Relaxed structures: Zr4RuPd

One point defect at a time was put into Zr4RuPd: Pd-on-Ru antisite; Pd vacancy. The perfect cell has 24 atoms. Its lattice was held, and the atoms relaxed.

Zr4RuPd (P4/mmm), relaxed in r2SCAN+SOC:
{"group": "P4/mmm", "cell": {"a": 3.296, "c": 10.779}, "sites": [["Pd", "1d", 0.5, 0.5, 0.5], ["Ru", "1a", 0, 0, 0], ["Zr", "2g", 0, 0, 0.3405], ["Zr", "2h", 0.5, 0.5, 0.15]]}

A neutral Pd-on-Ru antisite in Zr4RuPd (P4/mmm), 24-atom cell, relaxed in r2SCAN:
{"group": "I4/mmm", "cell": {"a": 6.59, "c": 21.566}, "sites": [["Pd", "2a", 0, 0, 0], ["Pd", "8f", 0.25, 0.25, 0.25], ["Ru", "2b", 0, 0, 0.5], ["Ru", "4c", 0, 0.5, 0], ["Zr", "4e", 0, 0, 0.171], ["Zr", "4e", 0, 0, 0.3292], ["Zr", "8g", 0, 0.5, 0.1704], ["Zr", "16m", 0.2472, 0.2472, 0.4243]]}

A neutral Pd-on-Ru antisite in Zr4RuPd (P4/mmm), 24-atom cell, relaxed in PBEsol:
{"group": "I4/mmm", "cell": {"a": 6.541, "c": 21.207}, "sites": [["Pd", "2a", 0, 0, 0], ["Pd", "8f", 0.25, 0.25, 0.25], ["Ru", "2b", 0, 0, 0.5], ["Ru", "4c", 0, 0.5, 0], ["Zr", "4e", 0, 0, 0.1708], ["Zr", "4e", 0, 0, 0.329], ["Zr", "8g", 0, 0.5, 0.1705], ["Zr", "16m", 0.2473, 0.2473, 0.424]]}

A neutral Pd-on-Ru antisite in Zr4RuPd (P4/mmm), 24-atom cell, relaxed in r2SCAN+SOC:
{"group": "I4/mmm", "cell": {"a": 6.591, "c": 21.558}, "sites": [["Pd", "2a", 0, 0, 0], ["Pd", "8f", 0.25, 0.25, 0.25], ["Ru", "2b", 0, 0, 0.5], ["Ru", "4c", 0, 0.5, 0], ["Zr", "4e", 0, 0, 0.171], ["Zr", "4e", 0, 0, 0.3292], ["Zr", "8g", 0, 0.5, 0.1704], ["Zr", "16m", 0.2472, 0.2472, 0.4242]]}

A neutral Pd vacancy in Zr4RuPd (P4/mmm), 24-atom cell, relaxed in r2SCAN:
{"group": "I4/mmm", "cell": {"a": 6.59, "c": 21.566}, "sites": [["Pd", "2a", 0, 0, 0], ["Pd", "4c", 0, 0.5, 0], ["Ru", "8f", 0.25, 0.25, 0.25], ["Zr", "4e", 0, 0, 0.173], ["Zr", "4e", 0, 0, 0.323], ["Zr", "8g", 0, 0.5, 0.1748], ["Zr", "16m", 0.2466, 0.2466, 0.4212]]}

A neutral Pd vacancy in Zr4RuPd (P4/mmm), 24-atom cell, relaxed in PBEsol:
{"group": "I4/mmm", "cell": {"a": 6.541, "c": 21.207}, "sites": [["Pd", "2a", 0, 0, 0], ["Pd", "4c", 0, 0.5, 0], ["Ru", "8f", 0.25, 0.25, 0.25], ["Zr", "4e", 0, 0, 0.172], ["Zr", "4e", 0, 0, 0.3227], ["Zr", "8g", 0, 0.5, 0.1741], ["Zr", "16m", 0.2454, 0.2454, 0.4215]]}

A neutral Pd vacancy in Zr4RuPd (P4/mmm), 24-atom cell, relaxed in r2SCAN+SOC:
{"group": "I4/mmm", "cell": {"a": 6.591, "c": 21.558}, "sites": [["Pd", "2a", 0, 0, 0], ["Pd", "4c", 0, 0.5, 0], ["Ru", "8f", 0.25, 0.25, 0.25], ["Zr", "4e", 0, 0, 0.173], ["Zr", "4e", 0, 0, 0.323], ["Zr", "8g", 0, 0.5, 0.1747], ["Zr", "16m", 0.2466, 0.2466, 0.4212]]}
